Relaxed structures from a DFT study of Mn at the coincidence interface of Cu(111) with β-Si3N4(0001)

They can include metastable forms and reference structures, such as a clean host or a free molecule. Learned potentials proposed many of the starting structures, and made any amorphous part.

A slab (Cu60MnN32Si24, net moment 4.9 μB), relaxed in r2SCAN with the first 23 atoms held:
117
Lattice="7.5849 0 0 -3.7924 6.5687 0 0 0 37.65" pbc="T T F"
N 2.398 0.211 15.464
N 6.218 1.977 15.464
Si 0.215 2.674 15.516
N 0.006 4.386 15.549
N 2.779 4.402 15.464
Si -1.581 5.061 15.516
Si 1.384 5.423 15.516
Si 2.376 1.151 16.909
Si 5.415 1.488 16.909
N 1.024 2.183 16.947
N 3.798 2.197 16.91
Si 3.604 3.951 16.909
N -2.411 4.607 16.947
N 1.406 6.37 16.947
Cu 0.073 2.856 18.585
Cu -1.353 5.094 18.585
Cu 1.298 5.21 18.585
Cu 3.698 0.677 18.944
Cu 5.165 2.87 18.944
Cu 2.532 3.043 18.944
Cu 1.276 0.68 18.962
Cu 6.373 0.77 18.962
Cu 3.747 5.14 18.962
Mn 4.348 1.11 5.86
N -0.018 4.404 6.475
Si 1.545 5.498 6.593
N 2.483 0.324 6.69
N 2.801 4.416 6.672
N 6.12 1.991 6.755
Si -1.397 5.273 6.947
Si -0.067 2.797 6.994
N 3.81 2.222 8.093
Si 3.578 3.976 8.064
Si 2.389 1.226 8.156
N 0.976 2.239 8.211
N -2.375 4.662 8.188
N 1.4 6.364 8.211
Si 5.397 1.498 8.251
N 2.359 0.276 9.635
N -0.004 4.412 9.616
N 2.822 4.403 9.619
Si 1.422 5.418 9.639
N 6.214 1.977 9.697
Si 0.195 2.701 9.717
Si -1.586 5.119 9.685
Si 2.416 1.185 11.114
Si 5.38 1.504 11.138
N 1.02 2.208 11.135
N 3.805 2.203 11.092
Si 3.6 3.921 11.087
N -2.406 4.636 11.114
N 1.415 6.352 11.111
N 2.389 0.232 12.559
N 6.214 1.963 12.578
Si 0.204 2.68 12.599
N 0.002 4.392 12.571
N 2.797 4.402 12.552
Si -1.581 5.079 12.584
Si 1.394 5.416 12.576
Si 2.412 1.17 14.025
Si 5.382 1.505 14.031
N 1.014 2.189 14.035
N 3.799 2.198 14.031
Si 3.601 3.916 14.018
N -2.404 4.621 14.028
N 1.409 6.354 14.028
Cu 0.004 4.388 20.652
Cu 5.05 0 20.927
Cu -1.215 2.217 20.941
Cu 1.266 2.211 20.925
Cu -2.512 4.384 20.926
Cu 2.494 4.417 20.94
Cu -1.267 6.529 20.941
Cu 0.004 0.009 20.981
Cu 3.797 2.199 20.958
Cu 0.001 1.479 23.006
Cu 2.521 1.463 22.987
Cu 5.066 1.474 22.989
Cu -1.251 3.672 22.96
Cu 1.244 3.672 22.956
Cu 3.782 3.671 22.987
Cu -2.528 5.846 23.007
Cu -0.002 5.834 22.96
Cu 2.519 5.852 23.005
Cu 3.791 0.74 25.037
Cu -0.004 2.94 25.049
Cu 2.515 2.934 25.035
Cu 5.052 2.941 25.036
Cu 1.252 5.124 25.049
Cu 1.253 0.745 25.062
Cu 6.318 0.74 25.062
Cu -1.267 5.12 25.051
Cu 3.789 5.128 25.061
Cu 2.518 0.016 27.103
Cu 5.046 0.015 27.11
Cu 7.573 0.017 27.141
Cu -1.273 2.209 27.1
Cu 1.252 2.21 27.111
Cu 3.781 2.206 27.096
Cu -2.536 4.399 27.112
Cu -0.011 4.396 27.124
Cu 2.516 4.398 27.1
Cu 2.496 1.469 29.137
Cu 5.059 1.471 29.137
Cu 3.775 3.689 29.137
Cu -0.017 1.516 29.184
Cu -1.264 3.678 29.186
Cu 1.233 3.68 29.188
Cu -2.513 5.843 29.184
Cu -0.016 5.84 29.186
Cu 2.481 5.839 29.186
Cu 1.246 0.75 31.134
Cu 6.307 0.747 31.135
Cu 3.778 0.791 31.123
Cu 2.552 2.917 31.123
Cu 5.004 2.917 31.122
Cu 3.78 5.131 31.135

A slab (Cu59MnN32Si24, net moment 3 μB), relaxed in r2SCAN with the first 23 atoms held:
116
Lattice="7.5849 0 0 -3.7924 6.5687 0 0 0 37.65" pbc="T T F"
N 2.398 0.211 15.464
N 6.218 1.977 15.464
Si 0.215 2.674 15.516
N 0.006 4.386 15.549
N 2.779 4.402 15.464
Si -1.581 5.061 15.516
Si 1.384 5.423 15.516
Si 2.376 1.151 16.909
Si 5.415 1.488 16.909
N 1.024 2.183 16.947
N 3.798 2.197 16.91
Si 3.604 3.951 16.909
N -2.411 4.607 16.947
N 1.406 6.37 16.947
Cu 0.073 2.856 18.585
Cu -1.353 5.094 18.585
Cu 1.298 5.21 18.585
Cu 3.698 0.677 18.944
Cu 5.165 2.87 18.944
Cu 2.532 3.043 18.944
Cu 1.276 0.68 18.962
Cu 6.373 0.77 18.962
Cu 3.747 5.14 18.962
Mn 7.492 0.14 6.32
N 0.068 4.41 6.519
Si 1.504 5.464 6.728
N 2.049 0.15 6.788
N 6.389 1.794 6.799
Si 0.239 2.663 6.762
N 3.021 4.736 6.767
Si -1.345 5.155 7.065
N 3.795 2.196 8.028
Si 2.387 1.183 8.138
Si 5.384 1.505 8.14
Si 3.638 3.927 8.125
N 1.104 2.332 8.246
N 1.266 6.36 8.223
N -2.274 4.433 8.274
N 2.347 0.231 9.64
N 6.223 1.925 9.642
N 2.851 4.441 9.625
Si 0.204 2.675 9.675
N 0.022 4.393 9.679
Si -1.557 5.069 9.735
Si 1.413 5.415 9.663
Si 2.409 1.17 11.101
Si 5.391 1.504 11.098
N 1.013 2.191 11.13
N 3.801 2.194 11.075
Si 3.601 3.911 11.097
N 1.416 6.353 11.123
N -2.399 4.608 11.153
N 2.393 0.227 12.564
N 6.21 1.963 12.563
Si 0.205 2.672 12.585
N 0.007 4.387 12.596
N 2.795 4.397 12.559
Si -1.574 5.073 12.601
Si 1.393 5.415 12.581
Si 2.409 1.17 14.018
Si 5.385 1.506 14.016
N 1.01 2.184 14.037
N 3.8 2.196 14.037
Si 3.601 3.913 14.016
N -2.406 4.619 14.043
N 1.414 6.355 14.035
Cu 0.006 4.386 20.654
Cu -1.213 2.214 20.94
Cu 1.268 2.208 20.927
Cu -2.51 4.381 20.926
Cu 2.496 4.415 20.941
Cu -1.265 6.527 20.938
Cu 1.26 6.566 20.927
Cu 0.005 0.008 20.982
Cu 3.797 2.197 20.957
Cu 0.003 1.476 23.009
Cu 2.524 1.459 22.989
Cu 5.069 1.47 22.986
Cu -1.248 3.668 22.957
Cu 1.247 3.669 22.955
Cu 3.784 3.668 22.989
Cu -2.526 5.843 23.005
Cu 0.001 5.83 22.957
Cu 2.521 5.85 23.006
Cu 3.797 0.735 25.035
Cu 2.517 2.93 25.039
Cu 5.058 2.935 25.034
Cu -1.262 5.115 25.04
Cu 1.255 0.742 25.064
Cu 6.321 0.737 25.065
Cu 0.003 2.935 25.051
Cu 1.258 5.118 25.051
Cu 3.79 5.126 25.064
Cu 2.523 0.01 27.087
Cu 5.056 0.006 27.113
Cu -1.264 2.203 27.103
Cu 1.249 2.206 27.127
Cu 3.784 2.203 27.085
Cu -2.531 4.395 27.095
Cu -0.006 4.392 27.112
Cu 2.516 4.399 27.116
Cu 7.568 0.018 27.155
Cu 2.508 1.465 29.117
Cu 5.088 1.452 29.127
Cu 3.784 3.679 29.117
Cu -2.516 5.845 29.15
Cu -1.25 3.668 29.158
Cu 1.238 3.676 29.205
Cu -0.001 5.83 29.159
Cu -0.032 1.493 29.259
Cu 2.492 5.863 29.264
Cu 1.359 0.679 31.106
Cu 3.814 0.768 31.07
Cu 2.595 2.891 31.112
Cu 5.04 2.897 31.068
Cu 3.902 5.067 31.107

A slab (Cu59MnN32Si24, net moment 4.4 μB), relaxed in r2SCAN with the first 23 atoms held:
116
Lattice="7.5849 0 0 -3.7924 6.5687 0 0 0 37.65" pbc="T T F"
N 2.398 0.211 15.464
N 6.218 1.977 15.464
Si 0.215 2.674 15.516
N 0.006 4.386 15.549
N 2.779 4.402 15.464
Si -1.581 5.061 15.516
Si 1.384 5.423 15.516
Si 2.376 1.151 16.909
Si 5.415 1.488 16.909
N 1.024 2.183 16.947
N 3.798 2.197 16.91
Si 3.604 3.951 16.909
N -2.411 4.607 16.947
N 1.406 6.37 16.947
Cu 0.073 2.856 18.585
Cu -1.353 5.094 18.585
Cu 1.298 5.21 18.585
Cu 3.698 0.677 18.944
Cu 5.165 2.87 18.944
Cu 2.532 3.043 18.944
Cu 1.276 0.68 18.962
Cu 6.373 0.77 18.962
Cu 3.747 5.14 18.962
N 0.006 4.385 6.498
N 2.368 0.26 6.715
N 6.191 1.924 6.714
N 2.838 4.404 6.714
Si -0.025 2.709 6.968
Si 1.474 5.196 6.968
Si -1.43 5.251 6.969
Si 2.404 1.183 8.119
Si 5.373 1.494 8.118
Si 3.619 3.91 8.119
N 3.799 2.196 8.161
N 1.031 2.269 8.22
N -2.339 4.556 8.22
N 1.327 6.331 8.22
N 2.35 0.247 9.643
N 6.211 1.916 9.643
N 0.006 4.386 9.648
N 2.835 4.425 9.643
Si 0.185 2.659 9.697
Si -1.579 5.095 9.697
Si 1.413 5.404 9.697
Si 2.412 1.17 11.103
Si 5.381 1.509 11.102
N 1.014 2.193 11.133
N 3.799 2.196 11.114
Si 3.603 3.91 11.103
N -2.397 4.61 11.133
N 1.402 6.355 11.133
N 2.388 0.225 12.565
N 6.211 1.96 12.565
Si 0.204 2.672 12.589
N 0.006 4.386 12.591
N 2.797 4.404 12.565
Si -1.577 5.072 12.589
Si 1.392 5.414 12.589
Si 2.41 1.169 14.018
Si 5.383 1.508 14.018
N 1.011 2.184 14.038
N 3.798 2.196 14.044
Si 3.603 3.913 14.018
N -2.403 4.616 14.038
N 1.41 6.357 14.038
Cu 0.002 4.386 20.654
Cu -1.218 2.214 20.94
Cu 1.262 2.21 20.924
Cu -2.515 4.382 20.927
Cu 2.492 4.415 20.939
Cu -1.269 6.527 20.938
Cu 1.256 6.567 20.927
Cu 0.002 0.007 20.981
Cu 3.795 2.197 20.958
Cu -0.006 1.477 23.004
Cu 2.515 1.459 22.981
Cu 5.061 1.471 22.99
Cu -1.257 3.669 22.958
Cu 1.239 3.67 22.955
Cu 3.777 3.669 22.989
Cu -2.534 5.842 23.006
Cu -0.007 5.832 22.96
Cu 2.514 5.849 23.006
Cu 3.78 0.74 25.033
Cu -0.012 2.938 25.048
Cu 2.507 2.929 25.031
Cu 5.046 2.938 25.039
Cu -1.276 5.116 25.049
Cu 1.241 0.741 25.053
Cu 6.308 0.737 25.065
Cu 1.245 5.122 25.051
Cu 3.78 5.124 25.064
Cu 2.504 0.016 27.089
Cu 5.033 0.014 27.119
Cu 7.556 0.008 27.149
Cu 1.245 2.197 27.098
Cu 3.778 2.204 27.097
Cu 6.307 2.206 27.104
Cu -0.019 4.393 27.121
Cu 2.508 4.388 27.109
Cu 5.043 4.396 27.116
Cu 2.506 1.476 29.133
Cu 3.793 3.684 29.15
Cu -0.018 1.504 29.183
Cu 5.064 1.489 29.151
Cu 1.2 3.635 29.177
Cu -1.27 3.674 29.199
Cu -2.523 5.847 29.182
Cu -0.072 5.835 29.175
Mn 2.432 5.812 29.356
Cu 1.295 0.775 31.132
Cu 3.826 0.79 31.117
Cu 2.574 2.959 31.118
Cu 6.389 0.853 31.241
Cu 5.017 2.925 31.152
Cu 3.91 5.149 31.238

A slab (Cu59MnN32Si24, net moment 4.7 μB), relaxed in r2SCAN with the first 23 atoms held:
116
Lattice="7.5849 0 0 -3.7924 6.5687 0 0 0 37.65" pbc="T T F"
N 2.398 0.211 15.464
N 6.218 1.977 15.464
Si 0.215 2.674 15.516
N 0.006 4.386 15.549
N 2.779 4.402 15.464
Si -1.581 5.061 15.516
Si 1.384 5.423 15.516
Si 2.376 1.151 16.909
Si 5.415 1.488 16.909
N 1.024 2.183 16.947
N 3.798 2.197 16.91
Si 3.604 3.951 16.909
N -2.411 4.607 16.947
N 1.406 6.37 16.947
Cu 0.073 2.856 18.585
Cu -1.353 5.094 18.585
Cu 1.298 5.21 18.585
Cu 3.698 0.677 18.944
Cu 5.165 2.87 18.944
Cu 2.532 3.043 18.944
Cu 1.276 0.68 18.962
Cu 6.373 0.77 18.962
Cu 3.747 5.14 18.962
N 0.006 4.386 6.498
N 2.367 0.26 6.713
N 6.191 1.925 6.713
N 2.837 4.404 6.713
Si -0.025 2.709 6.967
Si 1.474 5.197 6.967
Si -1.43 5.251 6.968
Si 2.404 1.183 8.117
Si 5.373 1.494 8.117
Si 3.619 3.911 8.117
N 3.799 2.196 8.159
N 1.031 2.269 8.219
N -2.34 4.556 8.219
N 1.327 6.332 8.219
N 2.35 0.248 9.642
N 6.211 1.916 9.642
N 0.006 4.386 9.646
N 2.835 4.425 9.642
Si 0.185 2.659 9.696
Si -1.579 5.095 9.696
Si 1.413 5.404 9.696
Si 2.412 1.17 11.102
Si 5.381 1.509 11.102
N 1.014 2.193 11.132
N 3.799 2.196 11.113
Si 3.603 3.91 11.102
N -2.397 4.61 11.132
N 1.402 6.355 11.132
N 2.387 0.225 12.564
N 6.211 1.96 12.564
Si 0.203 2.672 12.589
N 0.006 4.386 12.591
N 2.797 4.404 12.564
Si -1.577 5.072 12.589
Si 1.392 5.414 12.589
Si 2.41 1.169 14.018
Si 5.383 1.508 14.018
N 1.011 2.185 14.038
N 3.798 2.196 14.044
Si 3.603 3.913 14.018
N -2.403 4.616 14.038
N 1.41 6.357 14.038
Cu 0.007 4.385 20.654
Cu -1.213 2.213 20.939
Cu 1.269 2.207 20.926
Cu -2.51 4.381 20.926
Cu 2.497 4.414 20.939
Cu -1.264 6.527 20.938
Cu 1.261 6.566 20.926
Cu 0.006 0.007 20.98
Cu 3.799 2.196 20.959
Cu 0.004 1.475 23.006
Cu 2.525 1.457 22.989
Cu 5.07 1.468 22.99
Cu -1.248 3.666 22.957
Cu 1.25 3.666 22.956
Cu 3.786 3.667 22.989
Cu -2.525 5.842 23.001
Cu 0.002 5.83 22.957
Cu 2.523 5.848 23.005
Cu 3.796 0.734 25.039
Cu 0 2.933 25.048
Cu 2.521 2.926 25.037
Cu 5.057 2.933 25.038
Cu -1.264 5.115 25.038
Cu 1.257 5.119 25.047
Cu 1.256 0.737 25.06
Cu 6.322 0.735 25.067
Cu 3.794 5.125 25.059
Cu 2.528 0.009 27.094
Cu 5.054 0.004 27.121
Cu 7.576 0.012 27.148
Cu -1.263 2.201 27.11
Cu 1.258 2.195 27.105
Cu 3.792 2.196 27.106
Cu -2.529 4.388 27.102
Cu -0.015 4.395 27.107
Cu 2.528 4.394 27.093
Cu 2.506 1.467 29.149
Cu 1.234 3.675 29.133
Cu 3.779 3.673 29.148
Cu -2.499 5.83 29.15
Cu 0 1.51 29.211
Cu 5.073 1.458 29.156
Cu -1.26 3.67 29.19
Cu -0.011 5.834 29.192
Cu 2.492 5.821 29.212
Cu 1.281 0.674 31.142
Cu 3.786 0.79 31.147
Cu 5.007 2.904 31.145
Cu 3.856 5.132 31.142
Cu 6.327 0.729 31.166
Mn 2.422 2.987 31.302

A slab (Cu59MnN32Si24, net moment 4.7 μB), relaxed in r2SCAN with the first 23 atoms held:
116
Lattice="7.5849 0 0 -3.7924 6.5687 0 0 0 37.65" pbc="T T F"
N 2.398 0.211 15.464
N 6.218 1.977 15.464
Si 0.215 2.674 15.516
N 0.006 4.386 15.549
N 2.779 4.402 15.464
Si -1.581 5.061 15.516
Si 1.384 5.423 15.516
Si 2.376 1.151 16.909
Si 5.415 1.488 16.909
N 1.024 2.183 16.947
N 3.798 2.197 16.91
Si 3.604 3.951 16.909
N -2.411 4.607 16.947
N 1.406 6.37 16.947
Cu 0.073 2.856 18.585
Cu -1.353 5.094 18.585
Cu 1.298 5.21 18.585
Cu 3.698 0.677 18.944
Cu 5.165 2.87 18.944
Cu 2.532 3.043 18.944
Cu 1.276 0.68 18.962
Cu 6.373 0.77 18.962
Cu 3.747 5.14 18.962
N 0.006 4.386 6.497
N 2.367 0.26 6.713
N 6.192 1.925 6.713
N 2.837 4.404 6.713
Si -0.025 2.709 6.967
Si 1.474 5.197 6.967
Si -1.43 5.251 6.967
Si 2.404 1.183 8.117
Si 5.373 1.495 8.116
Si 3.619 3.911 8.116
N 3.799 2.196 8.157
N 1.031 2.269 8.218
N -2.34 4.557 8.219
N 1.327 6.332 8.218
N 2.35 0.248 9.641
N 6.211 1.916 9.641
N 0.006 4.386 9.645
N 2.835 4.425 9.641
Si 0.185 2.659 9.695
Si -1.579 5.095 9.695
Si 1.413 5.404 9.695
Si 2.412 1.17 11.101
Si 5.381 1.509 11.101
N 1.014 2.193 11.132
N 3.799 2.196 11.111
Si 3.603 3.91 11.101
N -2.397 4.61 11.132
N 1.402 6.355 11.132
N 2.387 0.226 12.563
N 6.211 1.96 12.563
Si 0.203 2.672 12.588
N 0.006 4.386 12.589
N 2.797 4.404 12.563
Si -1.577 5.072 12.588
Si 1.392 5.414 12.588
Si 2.41 1.169 14.017
Si 5.383 1.508 14.017
N 1.011 2.185 14.038
N 3.798 2.196 14.043
Si 3.603 3.913 14.017
N -2.403 4.617 14.038
N 1.41 6.357 14.038
Cu 0.006 4.386 20.653
Cu -1.214 2.214 20.939
Cu 1.268 2.208 20.927
Cu -2.51 4.382 20.926
Cu 2.496 4.414 20.941
Cu -1.266 6.527 20.938
Cu 1.26 6.566 20.927
Cu 0.005 0.007 20.981
Cu 3.798 2.196 20.959
Cu 0.003 1.475 23.007
Cu 2.524 1.457 22.987
Cu 5.07 1.469 22.99
Cu -1.248 3.668 22.958
Cu 1.247 3.668 22.957
Cu 3.787 3.668 22.987
Cu -2.526 5.842 23.006
Cu 0 5.83 22.958
Cu 2.522 5.849 23.006
Cu 3.795 0.734 25.037
Cu 2.519 2.928 25.028
Cu 5.057 2.935 25.036
Cu -1.263 5.115 25.049
Cu 1.254 5.119 25.05
Cu 1.256 0.74 25.062
Cu 6.321 0.735 25.068
Cu -0.002 2.936 25.05
Cu 3.792 5.123 25.061
Cu 2.528 0.01 27.1
Cu 5.051 0.006 27.12
Cu 7.578 0.01 27.142
Cu -1.267 2.204 27.109
Cu 1.255 2.206 27.101
Cu 3.788 2.199 27.091
Cu -2.529 4.387 27.109
Cu -0.012 4.393 27.133
Cu 2.518 4.391 27.091
Cu 2.501 1.473 29.123
Cu 3.772 3.678 29.124
Cu -0.007 1.502 29.198
Cu 5.074 1.457 29.155
Cu -1.264 3.664 29.213
Cu 1.232 3.677 29.176
Cu -2.502 5.833 29.158
Cu -0.008 5.841 29.213
Cu 2.495 5.831 29.202
Cu 1.308 0.692 31.132
Cu 3.748 0.821 31.135
Cu 2.511 2.938 31.123
Cu 4.96 2.921 31.136
Cu 3.857 5.101 31.135
Mn 6.327 0.731 31.353

A slab (Cu59MnN32Si24, net moment 4.3 μB), relaxed in r2SCAN with the first 23 atoms held:
116
Lattice="7.5849 0 0 -3.7924 6.5687 0 0 0 37.65" pbc="T T F"
N 2.398 0.211 15.464
N 6.218 1.977 15.464
Si 0.215 2.674 15.516
N 0.006 4.386 15.549
N 2.779 4.402 15.464
Si -1.581 5.061 15.516
Si 1.384 5.423 15.516
Si 2.376 1.151 16.909
Si 5.415 1.488 16.909
N 1.024 2.183 16.947
N 3.798 2.197 16.91
Si 3.604 3.951 16.909
N -2.411 4.607 16.947
N 1.406 6.37 16.947
Cu 0.073 2.856 18.585
Cu -1.353 5.094 18.585
Cu 1.298 5.21 18.585
Cu 3.698 0.677 18.944
Cu 5.165 2.87 18.944
Cu 2.532 3.043 18.944
Cu 1.276 0.68 18.962
Cu 6.373 0.77 18.962
Cu 3.747 5.14 18.962
N 0.006 4.386 6.497
N 2.367 0.26 6.713
N 6.191 1.925 6.713
N 2.837 4.405 6.713
Si -0.025 2.71 6.967
Si 1.473 5.198 6.967
Si -1.43 5.251 6.967
Si 2.403 1.184 8.117
Si 5.373 1.495 8.117
Si 3.619 3.911 8.117
N 3.798 2.197 8.158
N 1.031 2.269 8.219
N -2.34 4.557 8.219
N 1.327 6.332 8.219
N 2.35 0.248 9.641
N 6.21 1.916 9.641
N 0.006 4.386 9.646
N 2.835 4.426 9.641
Si 0.184 2.659 9.696
Si -1.579 5.095 9.695
Si 1.413 5.404 9.696
Si 2.412 1.17 11.101
Si 5.38 1.509 11.101
N 1.013 2.193 11.132
N 3.798 2.197 11.112
Si 3.603 3.91 11.101
N -2.397 4.61 11.132
N 1.402 6.355 11.132
N 2.387 0.226 12.564
N 6.211 1.96 12.564
Si 0.203 2.672 12.588
N 0.006 4.386 12.59
N 2.797 4.404 12.564
Si -1.577 5.072 12.588
Si 1.392 5.414 12.588
Si 2.41 1.169 14.017
Si 5.383 1.508 14.017
N 1.011 2.185 14.038
N 3.798 2.197 14.044
Si 3.603 3.913 14.017
N -2.403 4.617 14.038
N 1.41 6.357 14.038
Cu 0.006 4.387 20.652
Cu -1.214 2.214 20.937
Cu 1.267 2.209 20.926
Cu -2.513 4.384 20.924
Cu 2.495 4.415 20.941
Cu -1.266 6.528 20.94
Cu 1.259 6.567 20.928
Cu 0.005 0.008 20.982
Cu 3.798 2.197 20.959
Cu -1.249 3.671 22.948
Cu 0.001 1.478 23.006
Cu 2.523 1.46 22.988
Cu 5.069 1.472 22.99
Cu 1.246 3.671 22.956
Cu 3.784 3.671 22.989
Cu -2.528 5.844 23.007
Cu 0 5.832 22.96
Cu 2.52 5.851 23.009
Cu 3.794 0.737 25.034
Cu -0.007 2.941 25.041
Cu 2.515 2.934 25.032
Cu 5.058 2.942 25.029
Cu -1.267 5.113 25.042
Cu 1.251 0.742 25.059
Cu 6.32 0.738 25.071
Cu 1.253 5.122 25.055
Cu 3.789 5.127 25.071
Cu 2.52 0.001 27.089
Cu 5.046 0.011 27.122
Cu -1.269 2.208 27.104
Cu 1.243 2.212 27.097
Cu 3.796 2.211 27.081
Cu -2.531 4.394 27.116
Cu -0.012 4.391 27.128
Cu 2.516 4.394 27.112
Cu -0.005 0.016 27.161
Cu -0.025 1.515 29.212
Mn 2.513 1.472 29.175
Cu 5.075 1.46 29.151
Cu -1.268 3.67 29.201
Cu 1.226 3.685 29.209
Cu 3.777 3.699 29.152
Cu -2.514 5.825 29.211
Cu -0.01 5.821 29.206
Cu 2.485 5.836 29.2
Cu 4.982 2.897 31.133
Cu 1.232 0.73 31.202
Cu 6.299 0.732 31.16
Cu 3.777 0.759 31.194
Cu 2.529 2.919 31.197
Cu 3.765 5.121 31.159

A slab (Cu59MnN32Si24, net moment 4.5 μB), relaxed in r2SCAN with the first 23 atoms held:
116
Lattice="7.5849 0 0 -3.7924 6.5687 0 0 0 37.65" pbc="T T F"
N 2.398 0.211 15.464
N 6.218 1.977 15.464
Si 0.215 2.674 15.516
N 0.006 4.386 15.549
N 2.779 4.402 15.464
Si -1.581 5.061 15.516
Si 1.384 5.423 15.516
Si 2.376 1.151 16.909
Si 5.415 1.488 16.909
N 1.024 2.183 16.947
N 3.798 2.197 16.91
Si 3.604 3.951 16.909
N -2.411 4.607 16.947
N 1.406 6.37 16.947
Cu 0.073 2.856 18.585
Cu -1.353 5.094 18.585
Cu 1.298 5.21 18.585
Cu 3.698 0.677 18.944
Cu 5.165 2.87 18.944
Cu 2.532 3.043 18.944
Cu 1.276 0.68 18.962
Cu 6.373 0.77 18.962
Cu 3.747 5.14 18.962
N 0.006 4.386 6.496
N 2.368 0.26 6.712
N 6.191 1.925 6.712
N 2.837 4.404 6.712
Si -0.025 2.709 6.966
Si 1.474 5.197 6.966
Si -1.43 5.251 6.966
Si 2.404 1.183 8.116
Si 5.373 1.494 8.116
Si 3.619 3.911 8.116
N 3.799 2.196 8.158
N 1.031 2.269 8.218
N -2.34 4.557 8.218
N 1.327 6.332 8.218
N 2.35 0.248 9.641
N 6.211 1.916 9.64
N 0.006 4.386 9.645
N 2.835 4.425 9.64
Si 0.185 2.659 9.695
Si -1.579 5.095 9.695
Si 1.413 5.404 9.695
Si 2.412 1.17 11.101
Si 5.381 1.508 11.101
N 1.014 2.193 11.131
N 3.799 2.196 11.111
Si 3.603 3.91 11.101
N -2.397 4.61 11.131
N 1.402 6.355 11.131
N 2.387 0.225 12.563
N 6.211 1.96 12.563
Si 0.203 2.672 12.588
N 0.006 4.386 12.589
N 2.797 4.404 12.563
Si -1.577 5.072 12.588
Si 1.392 5.414 12.588
Si 2.409 1.169 14.017
Si 5.383 1.508 14.017
N 1.011 2.185 14.037
N 3.798 2.196 14.043
Si 3.603 3.913 14.017
N -2.403 4.617 14.037
N 1.41 6.357 14.037
Cu 0.003 4.388 20.654
Cu 5.048 0 20.926
Cu -1.217 2.217 20.938
Cu 1.264 2.211 20.925
Cu -2.514 4.384 20.927
Cu 2.492 4.417 20.938
Cu -1.268 6.53 20.941
Cu 0.002 0.01 20.981
Cu 3.794 2.199 20.958
Cu -0.003 1.481 23.003
Cu 2.517 1.464 22.99
Cu 5.062 1.474 22.986
Cu -1.254 3.671 22.96
Cu 1.242 3.671 22.958
Cu 3.777 3.671 22.99
Cu -2.532 5.846 23.003
Cu -0.005 5.834 22.96
Cu 2.514 5.851 23.002
Cu 3.785 0.742 25.036
Cu 2.51 2.933 25.047
Cu 5.046 2.94 25.036
Cu -1.273 5.12 25.046
Cu 1.246 0.749 25.058
Cu 6.311 0.741 25.053
Cu -0.005 2.939 25.051
Cu 1.249 5.121 25.05
Cu 3.779 5.128 25.058
Cu 2.505 0.02 27.09
Cu 5.044 0.013 27.1
Cu 7.569 0.016 27.124
Cu 1.25 2.216 27.139
Cu 3.778 2.204 27.108
Cu 6.309 2.205 27.089
Cu -0.01 4.391 27.126
Cu 2.506 4.39 27.128
Cu 5.035 4.402 27.099
Cu 5.066 1.462 29.139
Cu -1.295 3.682 29.143
Cu -0.04 5.858 29.143
Cu -0.03 1.49 29.173
Cu 2.517 1.46 29.161
Cu 3.789 3.668 29.16
Cu -2.526 5.845 29.181
Cu 2.495 5.856 29.174
Mn 1.212 3.687 29.464
Cu 3.867 0.688 31.128
Cu 1.277 0.763 31.133
Cu 5.134 2.883 31.128
Cu 3.775 5.09 31.134
Cu 6.359 0.712 31.151
Cu 2.743 2.801 31.262
